Relaxed structures from a DFT study of these cases:
- HfCl4 adsorbed on a full inhibitor layer of methanethiol (bound by MeSH → CH3S* + ½ H2; 6.1 per nm²) on bare Cu(111)
- the reaction [CH3S]* + HfCl4 → Cl* + [CH3S]HfCl3 at a full inhibitor layer of methanethiol (bound by MeSH → CH3S* + ½ H2; 6.1 per nm²) on bare Cu(111)
- HfCl4 adsorbed on a full inhibitor layer of methanethiol (bound by MeSH → CH3S* + ½ H2; 6.1 per nm²), less one molecule per cell, on bare Cu(111)
- the reaction [CH3S]* + HfCl4 → Cl* + [CH3S]HfCl3 at a full inhibitor layer of methanethiol (bound by MeSH → CH3S* + ½ H2; 6.1 per nm²), less one molecule per cell, on bare Cu(111)

They can include metastable forms and reference structures, such as a clean host or a free molecule. Learned potentials proposed many of the starting structures, and made any amorphous part.

A slab (C8Cu108H24S8), relaxed in r2SCAN+rVV10 with the first 54 atoms held:
148
Lattice="13.0813 0 0 -6.5407 11.3288 0 0 0 25" pbc="T T F"
Cu 2.907 0 6
Cu 7.267 0 6
Cu 11.628 0 6
Cu 0.727 1.259 6
Cu 5.087 1.259 6
Cu 9.448 1.259 6
Cu -1.454 2.518 6
Cu 2.907 2.518 6
Cu 7.267 2.518 6
Cu 0.727 3.776 6
Cu 5.087 3.776 6
Cu 9.448 3.776 6
Cu -1.454 5.035 6
Cu 2.907 5.035 6
Cu 7.267 5.035 6
Cu -3.634 6.294 6
Cu 0.727 6.294 6
Cu 5.087 6.294 6
Cu -1.454 7.553 6
Cu 2.907 7.553 6
Cu 7.267 7.553 6
Cu -3.634 8.811 6
Cu 0.727 8.811 6
Cu 5.087 8.811 6
Cu -5.814 10.07 6
Cu -1.453 10.07 6
Cu 2.907 10.07 6
Cu 1.454 0 8.056
Cu 5.814 0 8.056
Cu 10.174 0 8.056
Cu -0.727 1.259 8.056
Cu 3.634 1.259 8.056
Cu 7.994 1.259 8.056
Cu 1.454 2.518 8.056
Cu 5.814 2.518 8.056
Cu 10.174 2.518 8.056
Cu -0.727 3.776 8.056
Cu 3.634 3.776 8.056
Cu 7.994 3.776 8.056
Cu -2.907 5.035 8.056
Cu 1.454 5.035 8.056
Cu 5.814 5.035 8.056
Cu -0.727 6.294 8.056
Cu 3.634 6.294 8.056
Cu 7.994 6.294 8.056
Cu -2.907 7.553 8.056
Cu 1.454 7.553 8.056
Cu 5.814 7.553 8.056
Cu -5.087 8.811 8.056
Cu -0.727 8.811 8.056
Cu 3.634 8.811 8.056
Cu -2.907 10.07 8.056
Cu 1.454 10.07 8.056
Cu 5.814 10.07 8.056
Cu 13.069 0.007 10.127
Cu 2.168 1.241 10.14
Cu 6.529 1.249 10.113
Cu 10.89 1.247 10.108
Cu -0.001 2.515 10.086
Cu 4.35 2.503 10.084
Cu 8.725 2.5 10.082
Cu 2.16 3.744 10.12
Cu 6.548 3.757 10.113
Cu 10.883 3.787 10.124
Cu -0.014 5.013 10.123
Cu 4.358 5.016 10.084
Cu 8.699 5.021 10.107
Cu -2.175 6.299 10.084
Cu 2.162 6.279 10.065
Cu 6.542 6.278 10.083
Cu 4.359 7.539 10.09
Cu -0.018 7.557 10.119
Cu 8.695 7.559 10.116
Cu -2.199 8.794 10.145
Cu 2.16 8.809 10.115
Cu 6.524 8.793 10.126
Cu -4.36 10.071 10.088
Cu -0.012 10.061 10.094
Cu 4.364 10.054 10.084
Cu -2.192 11.313 10.135
Cu 2.188 11.306 10.103
Cu 7.317 0.014 12.097
Cu 11.619 2.529 12.084
Cu 5.112 3.812 12.097
Cu 2.902 5.044 12.089
Cu 0.769 6.292 12.104
Cu 5.069 6.274 12.114
Cu 9.437 6.298 12.067
Cu 2.893 7.5 12.096
Cu 7.245 10.062 12.095
Cu 2.857 0.002 12.197
Cu 11.607 0.035 12.164
Cu 0.672 1.244 12.191
Cu 5.114 1.242 12.161
Cu 9.449 1.219 12.155
Cu 2.901 2.517 12.157
Cu 7.301 2.514 12.152
Cu 0.707 3.812 12.209
Cu 9.422 3.826 12.162
Cu -1.492 5.012 12.171
Cu 7.243 5.027 12.188
Cu -1.471 7.544 12.206
Cu 7.214 7.563 12.198
Cu 5.048 8.746 12.161
Cu -3.698 8.764 12.175
Cu 0.762 8.783 12.206
Cu -1.469 10.047 12.151
Cu 2.937 10.023 12.154
S 4.35 2.481 13.897
S -0.06 10.086 13.908
S 8.884 2.507 13.959
S -1.282 6.219 14.042
S -3.742 10.005 14.041
S 4.518 10.08 13.963
S 0.694 2.505 14.062
S 6.87 6.281 14.056
H 4.725 5.384 14.818
H 4.741 7.174 14.844
H 11.664 1.624 14.904
H -1.402 3.41 14.902
H -3.336 7.169 14.946
H -5.816 10.922 14.924
H 9.701 5.385 14.956
C 5.316 6.271 15.049
H 7.256 9.135 14.956
H 6.976 1.567 15.127
C -0.818 2.512 15.102
C -2.76 6.263 15.135
C -5.225 10.029 15.123
H 2.599 11.067 15.08
H 6.947 3.355 15.151
H 2.583 9.287 15.198
C 7.573 2.469 15.251
C 3.205 10.179 15.251
H 4.486 0.579 15.383
H 0.039 8.203 15.435
C 4.035 1.567 15.456
C -0.376 9.207 15.491
H 2.956 1.486 15.58
H -1.456 9.161 15.63
H -0.483 2.514 16.14
H 5.619 6.254 16.097
H 8.082 2.465 16.215
H -2.397 6.259 16.164
H -4.86 10.045 16.151
H 3.711 10.237 16.214
H 4.475 2.143 16.268
H 0.093 9.784 16.287

A slab (C8Cu108H24S8), relaxed in r2SCAN+rVV10 with the first 54 atoms held:
148
Lattice="13.0813 0 0 -6.5407 11.3288 0 0 0 25" pbc="T T F"
Cu 2.907 0 6
Cu 7.267 0 6
Cu 11.628 0 6
Cu 0.727 1.259 6
Cu 5.087 1.259 6
Cu 9.448 1.259 6
Cu -1.454 2.518 6
Cu 2.907 2.518 6
Cu 7.267 2.518 6
Cu 0.727 3.776 6
Cu 5.087 3.776 6
Cu 9.448 3.776 6
Cu -1.454 5.035 6
Cu 2.907 5.035 6
Cu 7.267 5.035 6
Cu -3.634 6.294 6
Cu 0.727 6.294 6
Cu 5.087 6.294 6
Cu -1.454 7.553 6
Cu 2.907 7.553 6
Cu 7.267 7.553 6
Cu -3.634 8.811 6
Cu 0.727 8.811 6
Cu 5.087 8.811 6
Cu -5.814 10.07 6
Cu -1.453 10.07 6
Cu 2.907 10.07 6
Cu 1.454 0 8.056
Cu 5.814 0 8.056
Cu 10.174 0 8.056
Cu -0.727 1.259 8.056
Cu 3.634 1.259 8.056
Cu 7.994 1.259 8.056
Cu 1.454 2.518 8.056
Cu 5.814 2.518 8.056
Cu 10.174 2.518 8.056
Cu -0.727 3.776 8.056
Cu 3.634 3.776 8.056
Cu 7.994 3.776 8.056
Cu -2.907 5.035 8.056
Cu 1.454 5.035 8.056
Cu 5.814 5.035 8.056
Cu -0.727 6.294 8.056
Cu 3.634 6.294 8.056
Cu 7.994 6.294 8.056
Cu -2.907 7.553 8.056
Cu 1.454 7.553 8.056
Cu 5.814 7.553 8.056
Cu -5.087 8.811 8.056
Cu -0.727 8.811 8.056
Cu 3.634 8.811 8.056
Cu -2.907 10.07 8.056
Cu 1.454 10.07 8.056
Cu 5.814 10.07 8.056
Cu 2.163 1.243 10.134
Cu 6.546 1.246 10.093
Cu 10.892 1.259 10.12
Cu -0.013 2.497 10.081
Cu 4.356 2.506 10.081
Cu 8.713 2.512 10.084
Cu 2.194 3.769 10.105
Cu -0.007 5.033 10.102
Cu 4.353 5.016 10.082
Cu 8.705 4.994 10.109
Cu -2.188 6.274 10.078
Cu 2.165 6.285 10.129
Cu 6.543 6.275 10.088
Cu -0.004 7.54 10.073
Cu 8.704 7.545 10.09
Cu 4.366 7.55 10.081
Cu -2.191 8.81 10.135
Cu 2.178 8.825 10.08
Cu -4.365 10.051 10.086
Cu -0.015 10.069 10.081
Cu 4.353 10.061 10.108
Cu -2.208 11.299 10.109
Cu 6.544 11.302 10.097
Cu -2.169 3.772 10.156
Cu 6.528 3.765 10.165
Cu 6.53 8.79 10.158
Cu 2.174 11.316 10.16
Cu 0.747 3.768 12.047
Cu 5.061 1.229 12.063
Cu 2.894 2.445 12.15
Cu 5.06 6.29 12.059
Cu 9.457 6.262 12.063
Cu -1.457 7.538 12.086
Cu 2.914 7.591 12.088
Cu 0.731 8.792 12.054
Cu 5.094 11.305 12.097
Cu 2.882 0.002 12.173
Cu 0.719 1.244 12.16
Cu 9.44 1.285 12.158
Cu 7.21 2.466 12.166
Cu -1.434 2.559 12.194
Cu 5.072 3.751 12.169
Cu 9.488 3.777 12.169
Cu 7.258 5.01 12.198
Cu -1.465 5.056 12.216
Cu 2.892 5.125 12.17
Cu 0.747 6.346 12.201
Cu 7.274 7.521 12.185
Cu -3.635 8.725 12.171
Cu 5.109 8.786 12.208
Cu -5.777 10.039 12.154
Cu -1.463 10.041 12.198
Cu 2.88 10.086 12.22
Cu 0.711 11.317 12.182
S 3.557 3.81 13.875
S -0.582 1.49 13.991
S 8.544 2.696 13.966
S -4.106 9.999 13.994
S -0.335 5.697 14.067
S 6.986 6.295 14.061
S 4.007 9.426 14.073
S -0.219 10.461 14.062
H 2.466 7.551 14.511
H -1.796 7.615 14.563
H 9.221 5.572 14.717
H 8.602 0.471 14.947
H 4.536 0.564 14.886
H 6.114 1.414 14.869
C 3.312 8.015 15.026
H 7.077 8.876 15.017
H 6.867 10.642 15.037
C 5.603 0.477 15.091
H 0.615 3.308 15.076
C 8.493 6.281 15.113
C -1.062 7.021 15.111
H -4.164 7.284 15.137
H 10.136 1.342 15.194
C 9.05 1.43 15.2
H 1.478 1.752 15.235
H 4.102 7.278 15.175
C -5.502 9.829 15.18
C 0.506 2.242 15.27
H 5.271 4.707 15.324
H -0.261 7.676 15.449
C 4.413 4.052 15.481
H 4.736 3.077 15.845
H -1.544 6.538 15.961
H 2.978 8.411 15.985
H 5.759 0.203 16.136
H 8.192 5.974 16.115
H 8.696 1.777 16.17
H 0.03 2.081 16.237
H 3.698 4.497 16.17
H -5.067 9.87 16.179

A slab (C7ClCu108H21S7), relaxed in r2SCAN+rVV10 with the first 54 atoms held:
144
Lattice="13.0813 0 0 -6.5407 11.3288 0 0 0 25" pbc="T T F"
Cu 2.907 0 6
Cu 7.267 0 6
Cu 11.628 0 6
Cu 0.727 1.259 6
Cu 5.087 1.259 6
Cu 9.448 1.259 6
Cu -1.454 2.518 6
Cu 2.907 2.518 6
Cu 7.267 2.518 6
Cu 0.727 3.776 6
Cu 5.087 3.776 6
Cu 9.448 3.776 6
Cu -1.454 5.035 6
Cu 2.907 5.035 6
Cu 7.267 5.035 6
Cu -3.634 6.294 6
Cu 0.727 6.294 6
Cu 5.087 6.294 6
Cu -1.454 7.553 6
Cu 2.907 7.553 6
Cu 7.267 7.553 6
Cu -3.634 8.811 6
Cu 0.727 8.811 6
Cu 5.087 8.811 6
Cu -5.814 10.07 6
Cu -1.453 10.07 6
Cu 2.907 10.07 6
Cu 1.454 0 8.056
Cu 5.814 0 8.056
Cu 10.174 0 8.056
Cu -0.727 1.259 8.056
Cu 3.634 1.259 8.056
Cu 7.994 1.259 8.056
Cu 1.454 2.518 8.056
Cu 5.814 2.518 8.056
Cu 10.174 2.518 8.056
Cu -0.727 3.776 8.056
Cu 3.634 3.776 8.056
Cu 7.994 3.776 8.056
Cu -2.907 5.035 8.056
Cu 1.454 5.035 8.056
Cu 5.814 5.035 8.056
Cu -0.727 6.294 8.056
Cu 3.634 6.294 8.056
Cu 7.994 6.294 8.056
Cu -2.907 7.553 8.056
Cu 1.454 7.553 8.056
Cu 5.814 7.553 8.056
Cu -5.087 8.811 8.056
Cu -0.727 8.811 8.056
Cu 3.634 8.811 8.056
Cu -2.907 10.07 8.056
Cu 1.454 10.07 8.056
Cu 5.814 10.07 8.056
Cu 10.887 1.246 10.094
Cu 2.164 1.26 10.145
Cu 6.539 1.265 10.099
Cu 0.001 2.511 10.08
Cu 4.348 2.508 10.082
Cu 8.718 2.517 10.096
Cu 2.176 3.763 10.13
Cu 6.531 3.763 10.119
Cu 10.883 3.77 10.101
Cu 0.013 5.021 10.111
Cu 4.357 5.033 10.12
Cu 8.721 5.023 10.093
Cu -2.184 6.294 10.064
Cu 2.178 6.278 10.094
Cu 6.54 6.28 10.088
Cu 0.013 7.545 10.109
Cu 4.353 7.549 10.119
Cu 8.705 7.562 10.117
Cu -2.191 8.812 10.115
Cu 2.169 8.806 10.135
Cu 6.531 8.807 10.143
Cu -0.013 10.05 10.078
Cu 4.356 10.042 10.08
Cu -4.373 10.053 10.086
Cu -6.537 11.326 10.125
Cu -2.192 11.306 10.117
Cu 2.178 11.307 10.098
Cu 5.103 1.201 12.099
Cu 9.445 1.215 12.123
Cu 11.603 2.509 12.081
Cu 5.115 3.781 12.146
Cu -1.471 5.046 12.094
Cu 2.899 5.014 12.146
Cu 7.328 4.997 12.109
Cu -3.599 6.293 12.093
Cu 5.066 6.296 12.139
Cu -1.465 7.504 12.096
Cu 2.891 7.544 12.127
Cu -3.657 11.297 12.125
Cu 0.72 11.307 12.076
Cu 5.054 11.325 12.094
Cu 0.66 1.247 12.216
Cu 2.913 2.492 12.19
Cu 7.272 2.472 12.183
Cu 0.676 3.787 12.168
Cu 9.486 3.82 12.21
Cu 0.684 6.283 12.162
Cu 7.291 7.543 12.168
Cu -3.583 8.786 12.188
Cu 0.729 8.813 12.178
Cu 5.106 8.828 12.199
Cu -5.831 10.113 12.176
Cu -1.455 10.08 12.186
Cu 2.887 10.093 12.175
S 4.403 2.632 13.934
S 6.452 6.325 13.902
S 8.71 2.608 13.96
Cl 2.196 6.287 14.023
S 4.006 9.569 14.046
S -4.592 9.658 14.013
S 0.713 2.581 14.062
S -0.403 9.379 14.052
H 11.401 2.617 14.647
H 5.715 11.232 14.637
H 1.407 10.812 14.836
H 6.368 0.325 14.89
H -2.724 10.953 14.872
H 2.272 0.515 15.036
H 10.606 0.426 15.091
C -0.751 2.948 15.109
H 7.081 4.015 15.084
C 0.348 10.713 15.073
C -3.78 10.874 15.126
C 4.757 10.914 15.051
H -0.789 4.026 15.266
H 4.435 4.659 15.258
C 7.738 3.207 15.399
C 3.994 3.673 15.392
H 6.561 8.205 15.412
H 2.911 3.747 15.468
C 6.096 7.222 15.465
H 5.017 7.31 15.573
H 7.158 2.37 15.785
H -0.61 2.434 16.06
H 8.446 3.558 16.15
H 0.231 10.416 16.115
H -3.889 10.484 16.138
H 4.91 10.511 16.053
H 4.411 3.178 16.268
H 6.527 6.636 16.277

A molecule (CCl3H3HfS), relaxed in r2SCAN+rVV10:
9
CCl3H3HfS
C -1.386 -0.439 -0.565
S -0.625 1.206 -0.868
H -0.801 -1.078 0.107
H -2.359 -0.286 -0.106
H -1.482 -0.958 -1.516
Hf 1.233 0.538 0.438
Cl 2.706 2.306 0.434
Cl 0.523 0.057 2.593
Cl 2.191 -1.344 -0.518
